Relaxed structures: Fm-3m PbTe(100) on I4/mmm Rb2CaH4(001)

5 cells of PbTe(100) on 5 of Rb2CaH4(001), with [03-1] along [2-10]; the film is strained by −3.1% and −3.1% in the plane and +0.2% along its normal. The learned potential PET-MAD placed the film on the substrate, for up to three pairs of terminations. DFT then relaxed up to 6 Å on each side of the interface, with the rest of the substrate held and the rest of the film rigid, and the same atoms of each slab alone.

The interface (15 Ca, 60 H, 35 Pb, 30 Rb and 35 Te atoms), relaxed in r2SCAN+rVV10:
175
Lattice="4.459 8.918 0 -8.918 4.459 0 0 0 56" pbc="T T F"
H -4.459 4.451 6.921
H 0 4.451 6.921
H -4.459 8.91 6.921
H 0 8.91 6.921
H -4.459 13.369 6.921
Rb -2.229 2.224 7.017
Rb -6.689 6.684 7.017
Rb -2.229 6.683 7.017
Rb 2.23 6.684 7.017
Rb -2.23 11.142 7.017
Ca -0.001 0.001 9.213
H -4.456 2.231 9.233
H 0.003 2.231 9.233
H -6.691 4.461 9.23
Ca -4.46 4.46 9.213
H -2.232 4.461 9.23
Ca -0.001 4.46 9.213
H 2.227 4.461 9.23
H -4.456 6.69 9.233
H 0.003 6.69 9.233
Ca -4.46 8.919 9.213
H -2.232 8.92 9.23
Ca -0.001 8.919 9.213
H 2.227 8.92 9.23
H -4.456 11.149 9.233
Rb -2.229 2.229 11.387
Rb -6.688 6.688 11.387
Rb -2.23 6.688 11.387
Rb 2.229 6.689 11.387
Rb -2.23 11.148 11.387
H 0 0 11.51
H -4.459 4.459 11.51
H 0 4.459 11.51
H -4.459 8.918 11.51
H 0 8.918 11.51
H -2.229 2.229 14.263
H -6.688 6.688 14.263
H -2.23 6.688 14.263
H 2.229 6.689 14.263
H -2.23 11.148 14.263
Rb 0 0 14.386
Rb -4.459 4.459 14.386
Rb 0 4.459 14.386
Rb -4.459 8.918 14.386
Rb 0 8.918 14.386
H -4.459 2.23 16.565
Ca -2.229 2.229 16.565
H 0 2.229 16.565
H -6.688 4.459 16.565
H -2.229 4.459 16.565
H 2.229 4.459 16.565
Ca -6.688 6.688 16.565
H -4.459 6.688 16.565
Ca -2.23 6.688 16.565
H 0 6.688 16.565
Ca 2.229 6.689 16.565
H -2.229 8.918 16.565
H 2.229 8.918 16.565
H -4.459 11.148 16.565
Ca -2.23 11.148 16.565
Rb 0 0 18.743
Rb -4.459 4.459 18.743
Rb 0 4.459 18.743
Rb -4.459 8.918 18.743
Rb 0 8.918 18.743
H -2.229 2.229 18.867
H -6.688 6.688 18.867
H -2.23 6.688 18.867
H 2.229 6.689 18.867
H -2.23 11.148 18.867
H 0 0 21.619
H -4.459 4.459 21.619
H 0 4.459 21.619
H -4.459 8.918 21.619
H 0 8.918 21.619
Rb -2.229 2.229 21.743
Rb -6.688 6.688 21.743
Rb -2.23 6.688 21.743
Rb 2.229 6.689 21.743
Rb -2.23 11.148 21.743
H -2.224 4.431 23.826
H -4.484 6.686 23.815
H 0.03 6.694 23.839
H -2.232 8.948 23.826
H -4.456 2.23 23.867
Ca -8.917 4.459 23.905
Ca -4.454 4.46 23.89
Ca 0.001 4.463 23.901
H 2.23 4.462 23.864
Ca -4.459 8.913 23.893
Ca -0.004 8.921 23.905
H 0.017 2.201 24.039
H -6.716 4.442 24.024
H -4.475 11.176 24.037
H 2.259 8.934 24.055
Rb -2.232 6.693 25.995
Rb -2.294 2.325 26.148
H -4.332 4.476 26.116
H 0.002 4.589 26.137
Rb 2.166 6.619 26.142
Rb -6.595 6.731 26.129
H -4.466 8.77 26.125
H -0.157 8.944 26.147
Rb -2.178 11.076 26.128
H -8.853 4.429 26.816
Pb -8.809 4.409 28.971
Te 0.556 3.044 29.432
Te -5.691 3.966 29.415
Te 1.482 9.294 29.426
Te -4.773 10.222 29.418
Te -2.105 6.629 29.562
Pb -2.589 3.537 29.708
Pb 0.988 6.142 29.698
Pb -5.205 7.119 29.673
Pb -1.616 9.729 29.662
Pb 0.547 2.999 32.621
Pb -5.744 3.976 32.597
Pb 1.52 9.284 32.617
Pb -4.76 10.263 32.602
Te 1.015 6.163 32.747
Pb -2.109 6.636 32.748
Te -5.232 7.1 32.73
Te -1.641 9.755 32.727
Te -2.578 3.509 32.752
Te -8.8 4.404 32.769
Te 0.569 3.062 36.006
Pb -2.552 3.508 36.006
Te -5.674 3.954 36.006
Pb -8.795 4.4 36.006
Pb 1.015 6.183 36.006
Te -2.106 6.629 36.006
Pb -5.228 7.075 36.006
Te 1.461 9.305 36.006
Pb -1.661 9.751 36.006
Te -4.782 10.196 36.006
Pb 0.569 3.062 39.267
Te -2.552 3.508 39.267
Pb -5.674 3.954 39.267
Te -8.795 4.4 39.267
Te 1.015 6.183 39.267
Pb -2.106 6.629 39.267
Te -5.228 7.075 39.267
Pb 1.461 9.305 39.267
Te -1.661 9.751 39.267
Pb -4.782 10.196 39.267
Te 0.569 3.062 42.527
Pb -2.552 3.508 42.527
Te -5.674 3.954 42.527
Pb -8.795 4.4 42.527
Pb 1.015 6.183 42.527
Te -2.106 6.629 42.527
Pb -5.228 7.075 42.527
Te 1.461 9.305 42.527
Pb -1.661 9.751 42.527
Te -4.782 10.196 42.527
Te -2.552 3.505 45.78
Te -8.794 4.397 45.78
Te 1.016 6.18 45.78
Te -5.227 7.072 45.78
Te -1.66 9.748 45.78
Pb 0.569 3.062 45.932
Pb -5.673 3.954 45.932
Pb -2.106 6.629 45.932
Pb 1.461 9.304 45.932
Pb -4.782 10.196 45.932
Pb -2.545 3.507 48.88
Pb -8.787 4.399 48.88
Pb 1.023 6.183 48.88
Pb -5.22 7.075 48.88
Pb -1.653 9.75 48.88
Te 0.576 3.057 49.098
Te -5.666 3.949 49.098
Te -2.099 6.624 49.098
Te 1.468 9.3 49.098
Te -4.774 10.192 49.098

The strained slab of Fm-3m PbTe(100) alone (35 Pb and 35 Te atoms), relaxed in r2SCAN+rVV10:
70
Lattice="4.459 8.918 0 -8.918 4.459 0 0 0 33.6" pbc="T T F"
Te 0.572 3.061 6.971
Te -5.672 3.953 6.971
Te -2.103 6.633 6.971
Te 1.462 9.306 6.97
Te -4.781 10.198 6.971
Pb -2.549 3.515 7.188
Pb -8.793 4.406 7.187
Pb 1.016 6.189 7.188
Pb -5.224 7.079 7.187
Pb -1.659 9.756 7.187
Pb 0.574 3.059 10.133
Pb -5.668 3.953 10.134
Pb -2.104 6.631 10.132
Pb 1.468 9.301 10.132
Pb -4.778 10.193 10.132
Te -2.547 3.504 10.281
Te -8.788 4.396 10.28
Te 1.02 6.176 10.281
Te -5.228 7.071 10.283
Te -1.654 9.747 10.281
Te 0.569 3.063 13.537
Pb -2.552 3.509 13.537
Te -5.674 3.955 13.537
Pb -8.795 4.401 13.537
Pb 1.015 6.184 13.537
Te -2.106 6.63 13.537
Pb -5.228 7.076 13.537
Te 1.461 9.306 13.537
Pb -1.661 9.752 13.537
Te -4.782 10.197 13.537
Pb 0.569 3.063 16.798
Te -2.552 3.509 16.798
Pb -5.674 3.955 16.798
Te -8.795 4.401 16.798
Te 1.015 6.184 16.798
Pb -2.106 6.63 16.798
Te -5.228 7.076 16.798
Pb 1.461 9.306 16.798
Te -1.661 9.752 16.798
Pb -4.782 10.197 16.798
Te 0.569 3.063 20.059
Pb -2.552 3.509 20.059
Te -5.674 3.955 20.059
Pb -8.795 4.401 20.059
Pb 1.015 6.184 20.059
Te -2.106 6.63 20.059
Pb -5.228 7.076 20.059
Te 1.461 9.306 20.059
Pb -1.661 9.752 20.059
Te -4.782 10.197 20.059
Te -2.552 3.506 23.312
Te -8.794 4.398 23.312
Te 1.016 6.181 23.312
Te -5.227 7.073 23.312
Te -1.66 9.749 23.312
Pb 0.569 3.063 23.463
Pb -5.673 3.954 23.463
Pb -2.106 6.63 23.463
Pb 1.461 9.305 23.463
Pb -4.782 10.197 23.463
Pb -2.545 3.508 26.411
Pb -8.787 4.4 26.411
Pb 1.023 6.184 26.411
Pb -5.22 7.076 26.411
Pb -1.653 9.751 26.411
Te 0.576 3.058 26.63
Te -5.666 3.95 26.63
Te -2.099 6.625 26.63
Te 1.468 9.301 26.63
Te -4.774 10.193 26.63
